Relaxed structures from a DFT study of interstitial H in amorphous In-Ga oxide (In:Ga = 2:1)

They can include metastable forms and reference structures, such as a clean host or a free molecule. Learned potentials proposed many of the starting structures, and made any amorphous part.

A periodic cell (Ga24HIn48O108, charge -1), relaxed in r2SCAN:
181
Lattice="13.1928 0 0 0 13.1928 0 0 0 13.1928" pbc="T T T"
O 9.298 3.259 0.149
In 1.239 6.936 0.054
O 12.447 8.072 0.095
O 4.576 10.473 0.08
O 3.988 2.787 0.217
In 11.335 12.206 0.279
In 4.717 7.137 0.381
In 8.344 9.241 0.351
Ga 0.309 1.697 0.472
O 6.643 2.597 0.618
In 3.232 11.957 0.655
In 8.085 12.354 0.731
O 9.629 0.53 0.842
In 0.554 9.703 0.78
Ga 10.96 7.079 0.872
O 6.647 8.036 0.861
O 1.744 0.319 1.084
Ga 10.716 4.212 1.221
Ga 5.264 3.649 1.339
O 5.52 5.403 1.261
In 7.504 6.108 1.322
O 4.62 0.279 1.409
O 12.335 0.639 1.533
O 1.411 2.943 1.474
O 9.646 5.827 1.648
O 7.213 10.705 1.607
O 12.176 10.939 1.833
In 8.389 2.179 1.917
O 3.868 8.241 1.861
In 5.367 9.675 1.86
O 1.898 10.872 1.881
O 12.218 5.135 2.094
O 1.089 7.779 2.08
In 3.055 1.633 2.208
O 9.143 8.892 2.247
O 10.357 2.791 2.37
O 7.364 0.301 2.458
Ga 0.4 4.02 2.572
O 11.356 7.702 2.628
In 0.554 12.53 2.652
O 4.327 11.328 2.826
O 4.3 3.206 2.875
In 10.884 9.809 3.01
Ga 5.621 12.747 2.968
Ga 11.433 1.506 3.191
O 7.219 3.252 3.284
O 7.433 6.419 3.349
O 1.496 5.222 3.451
In 12.981 6.75 3.585
In 2.703 7.733 3.551
O 12.784 2.78 3.654
In 9.617 6.554 3.659
O 6.032 8.96 3.844
In 7.969 9.853 3.76
Ga 2.778 10.861 3.825
O 9.477 11.289 3.758
O 2.143 0.793 3.942
O 4.806 0.841 4.032
O 4.222 6.367 4.02
Ga 5.923 7.065 4.139
O 12.512 0.18 4.184
Ga 5.719 2.486 4.218
O 9.962 1.145 4.338
O 1.076 11.322 4.329
O 6.607 11.729 4.295
O 9.626 4.603 4.357
In 8.368 12.999 4.413
In 3.23 4.55 4.488
O 3.286 9.351 4.743
O 11.829 9.685 4.844
O 9.088 8.143 4.906
Ga 8.176 3.575 4.958
O 11.477 6.456 5.134
O 1.099 7.519 5.069
In 0.593 1.807 5.213
Ga 3.41 0.374 5.304
O 7.117 1.664 5.267
O 4.972 3.762 5.299
In 12.473 11.561 5.442
In 5.44 10.409 5.485
O 3.582 11.735 5.488
H 7.239 4.652 5.593
O 2.208 3.163 5.678
In 11.013 4.457 5.855
O 6.304 7.001 5.975
O 7.454 9.746 6.11
In 10.837 8.34 6.168
O 12.116 2.653 6.323
O 9.273 3.066 6.44
Ga 7.829 7.944 6.357
In 10.349 1.173 6.459
O 8.663 12.947 6.571
O 4.315 1.153 6.722
O 1.681 0.758 6.771
In 5.561 5.033 6.778
O 3.655 6.005 6.923
Ga 0.857 7.554 6.877
O 11.812 12.934 6.868
In 6.427 0.708 6.976
In 2.526 10.532 6.962
Ga 2.9 2.327 7.254
O 4.581 9.703 7.266
O 10.371 10.166 7.29
O 0.487 11.022 7.258
O 6.286 11.825 7.317
O 9.205 7.53 7.507
In 8.443 11.069 7.512
O 12.386 8.135 7.645
O 0.766 5.949 7.789
O 11.126 4.799 7.901
In 4.154 7.757 7.887
O 2.088 8.615 7.876
O 4.131 3.646 7.992
O 7.128 4.692 8.041
In 0.332 12.995 8.12
O 1.431 3.123 8.389
In 12.249 3.093 8.418
In 8.65 3.261 8.458
In 2.474 5.006 8.491
In 12.029 10.139 8.511
O 7.103 1.751 8.636
O 10.289 1.876 8.566
Ga 5.12 11.128 8.583
O 3.349 11.725 8.566
O 5.946 7.18 8.759
In 12.272 6.129 9.061
Ga 9.293 8.2 9.225
O 8.069 9.712 9.172
O 12.769 1.34 9.369
Ga 7.002 5.717 9.549
O 3.391 1.46 9.643
O 12.053 11.979 9.596
O 3.09 6.838 9.667
In 4.814 3.044 9.831
O 8.934 12.28 9.843
O 5.564 12.55 9.892
In 10.707 0.415 9.981
O 10.623 7.016 10.04
O 4.98 9.957 10.036
Ga 3.443 12.857 10.049
In 1.415 1.945 10.16
O 12.504 4.245 10.235
O 8.518 4.448 10.24
O 10.423 9.592 10.24
O 0.201 9.8 10.16
O 1.471 12.761 10.164
In 7.367 0.514 10.344
O 8.042 7.167 10.278
In 1.716 8.337 10.276
In 6.401 8.509 10.373
O 5.631 4.895 10.527
O 3.067 4.223 10.613
O 0.104 7.082 10.668
Ga 8.951 10.672 10.802
Ga 0.216 11.572 10.842
Ga 4.108 5.933 10.988
O 9.005 1.663 11.21
O 6.111 2.14 11.163
In 11.741 8.378 11.347
In 9.39 6.037 11.535
O 5.083 7.418 11.585
O 7.412 9.961 11.714
In 5.552 11.237 11.659
O 11.425 0.469 11.94
O 3.845 12.794 11.918
In 7.66 3.431 11.963
Ga 12.425 4.348 12.034
O 1.173 2.256 12.117
O 1.817 8.744 12.393
O 6.806 12.869 12.362
O 7.724 5.434 12.606
O 13.076 11.276 12.587
Ga 10.258 1.759 12.684
In 2.407 3.899 12.672
O 11.088 5.478 12.738
O 3.166 5.936 12.735
O 9.828 7.886 12.742
In 5.245 1.137 12.794
O 9.551 11.097 12.765
O 0.676 5.016 12.92
O 11.904 2.906 13.155

A periodic cell (Ga24HIn48O108, charge -1), relaxed in HSE06:
181
Lattice="13.1928 0 0 0 13.1928 0 0 0 13.1928" pbc="T T T"
In 1.273 6.932 0.149
O 12.441 8.054 0.118
O 4.594 10.494 0.091
O 3.983 2.806 0.195
O 9.287 3.25 0.172
In 11.314 12.206 0.239
In 4.755 7.102 0.402
In 8.343 9.234 0.352
Ga 0.303 1.713 0.465
O 6.636 2.587 0.633
In 0.52 9.73 0.702
In 3.245 11.966 0.665
In 8.073 12.337 0.742
O 9.603 0.519 0.829
Ga 10.963 7.048 0.895
O 6.671 8.013 0.862
O 1.745 0.338 1.088
Ga 10.714 4.184 1.224
Ga 5.251 3.637 1.333
O 5.55 5.384 1.285
In 7.527 6.097 1.323
O 4.609 0.301 1.42
O 12.327 0.628 1.488
O 1.401 2.954 1.462
O 7.203 10.684 1.6
O 9.654 5.808 1.661
O 1.86 10.878 1.785
O 12.146 10.93 1.785
In 8.383 2.151 1.922
O 3.893 8.215 1.855
In 5.354 9.671 1.86
O 12.216 5.121 2.075
O 1.11 7.742 2.118
In 3.037 1.632 2.214
O 9.16 8.899 2.23
O 10.349 2.761 2.373
O 7.362 0.276 2.471
Ga 0.385 4.007 2.578
O 11.357 7.688 2.646
In 0.534 12.501 2.585
O 4.297 11.341 2.805
O 4.295 3.189 2.869
In 10.882 9.814 2.999
Ga 5.611 12.747 2.98
Ga 11.428 1.481 3.191
O 7.246 3.198 3.323
O 7.452 6.404 3.344
O 1.483 5.189 3.463
O 12.779 2.757 3.645
In 12.995 6.748 3.595
In 2.729 7.735 3.556
In 9.635 6.547 3.667
In 7.964 9.836 3.732
O 9.443 11.272 3.737
O 6.051 8.934 3.826
Ga 2.792 10.876 3.856
O 2.158 0.817 3.961
O 4.224 6.351 4.029
O 12.535 0.162 4.134
O 4.812 0.834 4.051
Ga 5.936 7.037 4.132
O 1.071 11.305 4.246
O 9.968 1.104 4.345
Ga 5.74 2.462 4.255
O 6.576 11.702 4.297
In 3.24 4.516 4.439
O 9.645 4.611 4.377
In 8.359 12.972 4.431
O 3.359 9.353 4.692
O 11.802 9.728 4.836
O 9.105 8.14 4.896
Ga 8.196 3.587 4.965
O 11.495 6.456 5.134
O 1.12 7.519 5.056
In 0.597 1.817 5.205
Ga 3.41 0.379 5.314
O 7.107 1.612 5.305
O 4.975 3.763 5.293
In 12.513 11.576 5.411
In 5.429 10.362 5.474
O 3.552 11.733 5.512
H 7.235 4.64 5.598
O 2.208 3.179 5.67
In 11.03 4.46 5.858
O 6.326 6.974 5.961
O 7.447 9.729 6.105
In 10.847 8.358 6.158
O 12.123 2.665 6.324
Ga 7.838 7.931 6.333
O 9.274 3.062 6.447
In 10.34 1.17 6.456
O 8.705 12.902 6.563
O 4.297 1.156 6.739
O 1.664 0.785 6.774
In 5.535 5.028 6.784
O 11.829 12.956 6.811
Ga 0.882 7.559 6.864
In 6.403 0.694 7.004
O 3.677 6.022 6.989
In 2.545 10.573 7.048
Ga 2.888 2.354 7.244
O 0.506 11.064 7.22
O 4.592 9.722 7.28
O 10.393 10.141 7.328
O 6.32 11.827 7.348
O 9.206 7.541 7.493
In 8.46 11.037 7.484
O 12.404 8.147 7.609
O 0.784 5.977 7.814
O 2.115 8.63 7.816
O 11.155 4.812 7.882
In 4.144 7.783 7.922
O 4.119 3.643 8.012
O 7.097 4.683 8.043
In 0.302 13.022 8.089
O 1.438 3.13 8.409
In 12.241 3.106 8.422
In 8.619 3.244 8.454
In 2.472 5.018 8.51
In 12.08 10.126 8.507
O 7.134 1.712 8.637
O 10.28 1.877 8.568
Ga 5.154 11.14 8.605
O 3.387 11.742 8.608
O 5.93 7.206 8.781
In 12.259 6.151 9.04
Ga 9.285 8.196 9.212
O 8.11 9.727 9.179
O 12.758 1.353 9.353
Ga 6.977 5.719 9.541
O 12.065 11.99 9.558
O 3.4 1.488 9.718
O 3.06 6.89 9.7
In 4.775 3.084 9.873
O 8.949 12.299 9.907
O 5.576 12.563 9.921
In 10.706 0.409 9.963
O 10.576 6.987 10.024
O 0.38 9.909 10.026
O 5.03 9.974 10.052
Ga 3.466 12.885 10.076
In 1.403 1.921 10.156
O 12.479 4.276 10.226
O 8.485 4.437 10.23
O 1.483 12.818 10.155
O 8.027 7.162 10.272
In 1.684 8.343 10.323
O 10.457 9.584 10.266
In 7.367 0.52 10.366
In 6.403 8.501 10.403
O 5.599 4.929 10.523
O 3.051 4.279 10.616
O 0.015 7.175 10.612
Ga 8.969 10.666 10.803
Ga 0.243 11.599 10.795
Ga 4.087 5.971 11.003
O 8.965 1.695 11.229
O 6.095 2.157 11.168
In 11.627 8.298 11.408
In 9.363 6.007 11.519
O 5.075 7.434 11.614
O 7.428 9.952 11.716
In 5.569 11.243 11.674
O 11.384 0.48 11.918
O 3.855 12.793 11.939
In 7.662 3.413 11.971
Ga 12.415 4.365 12.027
O 1.15 2.283 12.102
O 1.781 8.715 12.416
O 6.799 12.875 12.385
O 13.024 11.268 12.517
O 7.727 5.407 12.614
Ga 10.233 1.756 12.683
In 2.394 3.908 12.659
O 11.068 5.483 12.72
In 5.239 1.143 12.8
O 3.177 5.935 12.773
O 9.821 7.857 12.754
O 9.542 11.088 12.782
O 0.683 5.056 12.863
O 11.892 2.921 13.147

A periodic cell (Ga24HIn48O108, charge +1), relaxed in r2SCAN:
181
Lattice="13.1928 0 0 0 13.1928 0 0 0 13.1928" pbc="T T T"
In 1.278 6.949 0.041
O 9.305 3.254 0.149
O 12.481 8.08 0.079
O 4.594 10.494 0.1
O 3.97 2.775 0.228
In 11.347 12.203 0.267
In 4.738 7.136 0.383
In 8.36 9.197 0.376
Ga 0.325 1.697 0.475
O 6.62 2.612 0.61
In 3.223 11.961 0.657
In 8.09 12.308 0.741
O 9.61 0.544 0.83
Ga 11.025 7.052 0.833
In 0.579 9.708 0.79
O 6.672 7.998 0.899
O 1.721 0.325 1.087
Ga 10.728 4.2 1.213
Ga 5.227 3.653 1.327
O 5.526 5.398 1.29
In 7.518 6.069 1.324
O 4.602 0.284 1.43
O 12.309 0.671 1.528
O 1.431 2.947 1.467
O 7.257 10.644 1.635
O 9.671 5.819 1.66
In 8.359 2.125 1.796
O 12.187 10.959 1.831
O 3.876 8.242 1.854
In 5.372 9.672 1.873
O 1.899 10.891 1.91
O 12.225 5.128 2.104
O 1.106 7.778 2.074
In 3.048 1.638 2.221
O 9.157 8.812 2.311
O 7.365 0.256 2.47
O 10.288 2.865 2.467
Ga 0.437 4.033 2.562
O 11.429 7.721 2.586
In 0.515 12.567 2.665
O 4.332 3.2 2.908
O 4.339 11.318 2.852
In 10.906 9.821 2.989
Ga 5.604 12.749 2.989
Ga 11.43 1.556 3.161
O 7.314 3.117 3.328
O 7.455 6.333 3.379
O 1.53 5.215 3.463
In 2.7 7.745 3.545
O 12.801 2.783 3.629
In 9.679 6.733 3.554
In 13.009 6.717 3.571
O 9.485 11.279 3.738
In 7.967 9.828 3.784
Ga 2.749 10.883 3.818
O 2.107 0.808 3.943
O 6.036 8.916 3.854
O 4.217 6.39 4.025
O 4.806 0.851 4.063
Ga 5.932 7.028 4.138
O 12.36 0.2 4.172
Ga 5.739 2.487 4.241
O 1.046 11.382 4.335
O 6.597 11.692 4.304
O 9.78 1.339 4.391
H 8.242 5.122 4.356
In 8.356 12.908 4.438
In 3.311 4.561 4.502
O 9.141 4.723 4.514
Ga 8.537 2.83 4.749
O 3.248 9.37 4.747
O 11.822 9.667 4.833
O 9.084 8.154 4.937
O 11.362 6.361 5.038
O 1.064 7.513 5.074
In 0.594 1.869 5.222
O 5.221 3.927 5.245
Ga 3.375 0.386 5.317
O 7.115 1.584 5.313
In 5.404 10.377 5.462
In 12.46 11.541 5.45
O 3.563 11.747 5.489
O 2.303 3.156 5.659
O 6.393 6.876 5.94
In 10.869 4.535 5.953
O 7.425 9.715 6.131
In 10.82 8.368 6.184
O 12.08 2.72 6.3
O 9.311 3.05 6.436
Ga 7.822 7.919 6.392
In 10.403 1.124 6.534
O 8.736 12.905 6.56
O 1.686 0.784 6.749
O 4.321 1.18 6.715
In 5.514 5.085 6.891
O 3.619 6.035 6.941
Ga 0.853 7.543 6.886
O 11.877 12.94 6.869
In 6.375 0.688 7.04
In 2.525 10.52 6.955
Ga 2.909 2.33 7.282
O 4.574 9.698 7.262
O 10.388 10.197 7.283
O 0.491 11.009 7.258
O 6.307 11.816 7.333
O 9.229 7.535 7.52
In 8.436 11.044 7.522
O 12.37 8.122 7.63
O 0.739 5.931 7.792
O 7.246 4.734 7.918
In 4.128 7.777 7.938
O 2.071 8.611 7.894
O 4.145 3.663 7.995
O 11.062 4.794 7.981
In 0.388 12.977 8.129
O 1.438 3.129 8.382
In 12.271 3.107 8.413
In 8.663 3.245 8.478
In 2.46 5.017 8.513
In 12.039 10.136 8.517
O 7.113 1.752 8.649
O 10.294 1.867 8.578
Ga 5.12 11.115 8.582
O 3.353 11.725 8.56
O 5.968 7.165 8.703
In 12.279 6.125 9.096
Ga 9.317 8.201 9.24
O 8.077 9.703 9.184
O 12.779 1.338 9.338
Ga 7.056 5.704 9.488
O 3.379 1.456 9.599
O 12.074 11.977 9.595
O 3.103 6.839 9.685
In 4.802 3.03 9.844
O 8.943 12.278 9.872
O 5.564 12.544 9.896
In 10.726 0.393 9.978
O 4.99 9.936 10.029
Ga 3.453 12.856 10.047
O 10.643 7.024 10.065
In 1.41 1.941 10.162
O 12.537 4.235 10.244
O 8.512 4.453 10.223
O 10.432 9.598 10.244
O 0.198 9.794 10.171
O 1.48 12.763 10.164
O 8.057 7.155 10.259
In 1.732 8.349 10.29
In 7.371 0.503 10.366
O 5.658 4.891 10.442
In 6.424 8.494 10.359
O 3.087 4.219 10.615
O 0.131 7.08 10.68
Ga 8.954 10.663 10.819
Ga 0.23 11.569 10.848
Ga 4.147 5.924 10.982
O 8.998 1.685 11.204
O 6.101 2.128 11.172
In 11.775 8.402 11.341
In 9.396 6.044 11.539
O 5.133 7.393 11.585
O 7.424 9.944 11.733
In 5.558 11.22 11.659
O 11.432 0.475 11.936
In 7.656 3.431 11.939
O 3.842 12.798 11.919
Ga 12.452 4.342 12.044
O 1.141 2.29 12.108
O 1.851 8.765 12.398
O 6.809 12.858 12.381
O 7.734 5.418 12.603
O 13.095 11.281 12.594
Ga 10.265 1.761 12.657
In 2.409 3.908 12.67
O 11.1 5.472 12.739
O 3.197 5.931 12.726
In 5.237 1.12 12.804
O 9.845 7.876 12.758
O 9.567 11.081 12.798
O 0.686 5.03 12.945
O 11.895 2.918 13.185

A periodic cell (Ga24HIn48O108, charge +1), relaxed in HSE06:
181
Lattice="13.1928 0 0 0 13.1928 0 0 0 13.1928" pbc="T T T"
In 1.312 6.947 0.11
O 12.48 8.075 0.087
O 4.606 10.514 0.107
O 3.972 2.797 0.211
O 9.299 3.248 0.173
In 11.328 12.201 0.237
In 4.784 7.097 0.398
In 8.366 9.192 0.375
Ga 0.321 1.708 0.463
O 6.62 2.598 0.621
In 0.558 9.729 0.727
In 3.239 11.971 0.675
O 9.583 0.536 0.822
Ga 11.026 7.042 0.844
In 8.078 12.295 0.75
O 6.703 7.975 0.899
O 1.721 0.329 1.102
Ga 10.73 4.18 1.216
Ga 5.228 3.638 1.328
O 5.564 5.376 1.309
In 7.548 6.061 1.327
O 4.592 0.31 1.443
O 12.305 0.661 1.481
O 1.424 2.95 1.456
O 7.247 10.625 1.626
O 9.686 5.812 1.675
In 8.355 2.105 1.806
O 3.907 8.212 1.842
O 12.168 10.946 1.792
In 5.363 9.667 1.864
O 1.883 10.882 1.852
O 12.229 5.107 2.098
O 1.129 7.741 2.096
In 3.028 1.637 2.225
O 9.177 8.816 2.296
O 7.364 0.232 2.485
O 10.295 2.827 2.457
Ga 0.427 4.011 2.57
O 11.439 7.713 2.597
In 0.488 12.537 2.608
O 4.322 11.328 2.831
O 4.328 3.179 2.903
In 10.907 9.824 2.981
Ga 5.6 12.747 3
Ga 11.432 1.529 3.153
O 7.319 3.074 3.35
O 7.48 6.309 3.38
O 1.522 5.179 3.471
In 2.727 7.737 3.537
O 12.807 2.747 3.624
In 9.703 6.72 3.566
In 13.023 6.705 3.573
O 9.454 11.262 3.711
O 6.055 8.886 3.832
In 7.963 9.812 3.754
Ga 2.75 10.885 3.816
O 2.122 0.844 3.97
O 4.223 6.37 4.03
O 12.351 0.157 4.109
O 4.822 0.838 4.091
Ga 5.949 6.998 4.13
Ga 5.747 2.469 4.262
H 8.273 5.092 4.324
O 1.045 11.382 4.272
O 6.574 11.666 4.31
O 9.771 1.322 4.406
In 8.35 12.879 4.449
In 3.316 4.533 4.462
O 9.16 4.685 4.504
O 3.313 9.368 4.681
Ga 8.54 2.802 4.769
O 11.793 9.711 4.833
O 9.098 8.152 4.927
O 11.368 6.339 5.025
O 1.081 7.508 5.058
In 0.607 1.895 5.228
O 5.202 3.91 5.249
Ga 3.374 0.383 5.325
O 7.113 1.572 5.353
In 5.381 10.324 5.43
In 12.496 11.56 5.424
O 3.532 11.739 5.5
O 2.294 3.189 5.671
In 10.871 4.524 5.947
O 6.41 6.853 5.93
O 7.409 9.701 6.122
In 10.818 8.397 6.181
O 12.082 2.727 6.301
Ga 7.827 7.911 6.37
In 10.392 1.119 6.542
O 9.312 3.05 6.453
O 8.784 12.859 6.538
O 4.298 1.178 6.732
O 1.669 0.813 6.76
O 11.898 12.967 6.816
In 5.497 5.077 6.886
Ga 0.872 7.559 6.872
O 3.644 6.054 7
In 2.543 10.567 7.029
In 6.341 0.694 7.063
O 0.505 11.046 7.241
Ga 2.897 2.358 7.279
O 4.581 9.721 7.264
O 10.39 10.181 7.32
O 6.346 11.839 7.375
O 9.226 7.553 7.508
In 8.434 11.02 7.496
O 12.381 8.143 7.59
O 0.76 5.971 7.816
O 7.206 4.721 7.931
O 2.089 8.636 7.855
O 4.136 3.662 8.016
O 11.096 4.807 7.954
In 4.128 7.805 7.966
In 0.36 13.004 8.11
O 1.442 3.144 8.404
In 12.262 3.118 8.417
In 8.633 3.231 8.482
In 2.46 5.034 8.525
In 12.067 10.134 8.509
O 7.143 1.716 8.65
O 10.285 1.864 8.583
Ga 5.153 11.131 8.6
O 3.389 11.742 8.595
O 5.96 7.195 8.724
In 12.269 6.138 9.078
Ga 9.31 8.206 9.231
O 8.102 9.72 9.189
O 12.77 1.353 9.329
Ga 7.033 5.71 9.488
O 12.075 11.99 9.564
O 3.381 1.48 9.666
O 3.083 6.889 9.709
In 4.764 3.07 9.886
O 8.949 12.3 9.934
O 5.567 12.56 9.928
In 10.718 0.389 9.97
O 10.614 7.012 10.048
O 5.036 9.955 10.038
O 0.262 9.842 10.114
O 1.482 12.788 10.147
Ga 3.468 12.879 10.074
In 1.397 1.925 10.158
O 12.506 4.258 10.238
O 8.488 4.449 10.215
O 8.049 7.155 10.254
In 1.696 8.347 10.317
O 10.446 9.593 10.265
In 7.366 0.512 10.388
O 5.629 4.924 10.444
In 6.429 8.493 10.382
O 3.071 4.272 10.617
O 0.069 7.129 10.639
Ga 8.96 10.661 10.819
Ga 0.236 11.585 10.814
Ga 4.129 5.963 10.992
O 8.963 1.714 11.224
O 6.087 2.149 11.177
In 11.712 8.359 11.369
In 9.383 6.034 11.525
O 5.131 7.411 11.607
O 7.435 9.941 11.738
In 5.569 11.227 11.671
O 11.392 0.48 11.921
In 7.663 3.421 11.948
O 3.843 12.801 11.942
Ga 12.443 4.363 12.038
O 1.144 2.297 12.099
O 1.819 8.745 12.407
O 6.798 12.864 12.404
O 7.751 5.4 12.611
O 13.065 11.291 12.551
Ga 10.243 1.761 12.661
In 2.402 3.916 12.659
O 11.086 5.478 12.733
In 5.231 1.127 12.809
O 3.211 5.932 12.756
O 9.847 7.862 12.76
O 9.558 11.077 12.82
O 0.696 5.06 12.897
O 11.891 2.93 13.169

A periodic cell (Ga24HIn48O108, charge +1), relaxed in r2SCAN:
181
Lattice="13.1928 0 0 0 13.1928 0 0 0 13.1928" pbc="T T T"
In 1.069 6.93 0.006
O 9.233 3.178 0.079
O 4.564 10.492 0.08
O 12.272 8.166 0.217
In 8.255 9.248 0.225
O 3.969 2.781 0.256
In 4.659 7.152 0.335
In 11.312 12.158 0.304
Ga 0.332 1.661 0.497
O 6.608 2.606 0.624
In 3.202 11.966 0.656
In 8.07 12.306 0.727
O 9.618 0.502 0.85
O 6.622 8.028 0.835
In 0.547 9.698 0.856
Ga 10.588 4.232 0.98
O 1.726 0.32 1.112
Ga 10.643 7.544 1.096
O 5.486 5.424 1.227
Ga 5.234 3.67 1.331
In 7.484 6.112 1.272
O 4.602 0.276 1.426
O 1.452 2.916 1.537
O 12.318 0.655 1.57
O 9.686 5.902 1.615
O 7.258 10.617 1.639
In 8.366 2.12 1.81
O 3.835 8.256 1.818
O 9.408 8.895 1.949
In 5.339 9.674 1.855
O 1.901 10.886 1.931
O 12.188 10.976 1.898
O 1.045 7.772 2.108
In 3.092 1.62 2.264
O 10.34 2.878 2.307
O 12.099 4.973 2.371
O 7.365 0.262 2.453
Ga 0.524 4 2.655
In 0.521 12.559 2.7
O 4.344 11.329 2.837
O 4.36 3.227 2.921
O 11.359 7.69 2.858
H 11.55 4.519 3.047
Ga 5.607 12.758 2.993
Ga 11.432 1.576 3.141
In 10.952 9.849 3.113
O 7.377 3.184 3.333
O 7.479 6.371 3.301
O 1.511 5.268 3.519
In 2.719 7.749 3.526
O 12.799 2.79 3.688
In 9.608 6.446 3.728
In 13.03 6.817 3.728
In 7.979 9.809 3.678
O 9.457 11.26 3.694
O 6.074 8.898 3.792
Ga 2.767 10.886 3.822
O 2.118 0.773 3.949
O 4.817 0.887 4.044
O 4.241 6.383 3.972
Ga 5.962 7.005 4.099
O 12.385 0.216 4.217
Ga 5.804 2.518 4.249
O 9.819 1.372 4.33
O 6.602 11.7 4.283
O 9.709 4.51 4.432
O 1.068 11.363 4.366
In 8.361 12.938 4.415
In 3.354 4.569 4.518
Ga 8.651 2.961 4.719
O 3.342 9.367 4.69
O 9.106 8.175 4.811
O 11.878 9.726 4.932
O 1.144 7.603 5.145
O 11.475 6.434 5.247
Ga 3.401 0.39 5.319
O 7.168 1.587 5.268
In 0.593 1.81 5.253
O 5.256 3.942 5.264
In 5.412 10.357 5.422
In 12.53 11.597 5.535
O 3.584 11.75 5.481
O 2.333 3.123 5.598
O 6.43 6.891 5.898
In 10.984 4.516 6.053
O 7.439 9.734 6.069
In 10.841 8.366 6.185
O 12.111 2.681 6.346
Ga 7.854 7.955 6.305
In 10.415 1.123 6.52
O 9.288 3.015 6.485
O 8.775 12.903 6.516
O 4.354 1.198 6.702
O 1.718 0.766 6.764
In 5.541 5.14 6.888
O 3.626 6.075 6.882
Ga 0.829 7.636 6.942
O 11.928 12.99 6.95
In 6.412 0.704 6.994
In 2.541 10.585 6.996
O 4.575 9.72 7.241
Ga 2.922 2.328 7.254
O 10.356 10.19 7.287
O 0.512 11.032 7.325
O 6.338 11.834 7.323
O 9.229 7.519 7.45
In 8.427 11.052 7.502
O 12.366 8.177 7.687
O 0.731 6.017 7.832
O 7.23 4.711 7.937
In 4.086 7.814 7.943
O 4.144 3.687 7.987
O 2.069 8.67 7.968
O 11.106 4.734 8.099
O 1.442 3.198 8.242
In 0.454 12.995 8.244
In 12.257 3.014 8.447
In 2.468 5.05 8.404
In 8.648 3.202 8.484
In 11.995 10.147 8.54
O 3.396 11.817 8.512
O 7.104 1.727 8.646
O 10.332 1.835 8.604
Ga 5.133 11.155 8.568
O 5.885 7.09 8.69
O 8.031 9.645 9.121
In 12.33 6.074 9.186
Ga 9.296 8.161 9.19
O 12.912 1.354 9.456
Ga 7.006 5.655 9.507
O 3.284 1.464 9.582
O 12.049 11.955 9.637
O 3.033 6.799 9.674
In 4.761 2.993 9.831
O 8.907 12.237 9.772
O 5.575 12.533 9.899
In 10.694 0.343 9.995
O 10.645 6.99 10.03
O 4.943 9.924 9.978
Ga 3.342 12.87 10.063
In 1.444 2.352 10.177
O 8.465 4.399 10.227
O 8.026 7.116 10.21
O 10.371 9.554 10.216
O 0.074 9.694 10.243
O 1.471 12.543 10.175
O 12.84 4.148 10.265
In 1.665 8.309 10.332
In 6.382 8.474 10.288
In 7.354 0.467 10.353
O 5.587 4.856 10.465
O 2.986 4.124 10.636
Ga 8.911 10.644 10.741
O 0.099 7.002 10.883
Ga 0.176 11.486 10.901
Ga 4.078 5.9 10.968
O 9.008 1.593 11.175
O 6.074 2.106 11.159
In 11.675 8.37 11.403
In 9.384 6.002 11.501
O 5.078 7.383 11.539
O 7.346 9.964 11.635
In 5.497 11.224 11.622
O 11.413 0.388 11.948
In 7.598 3.407 11.93
O 3.821 12.811 11.912
Ga 12.486 4.237 12.048
O 1.182 2.294 12.171
O 1.758 8.732 12.446
O 6.777 12.846 12.387
Ga 10.258 1.69 12.648
O 11.04 5.265 12.593
O 7.725 5.393 12.59
O 9.734 7.861 12.633
O 3.094 5.947 12.676
O 9.505 11.089 12.716
O 13.057 11.238 12.651
In 5.218 1.119 12.806
In 2.387 3.93 12.785
O 11.887 2.816 13.144
O 0.578 4.962 13.184
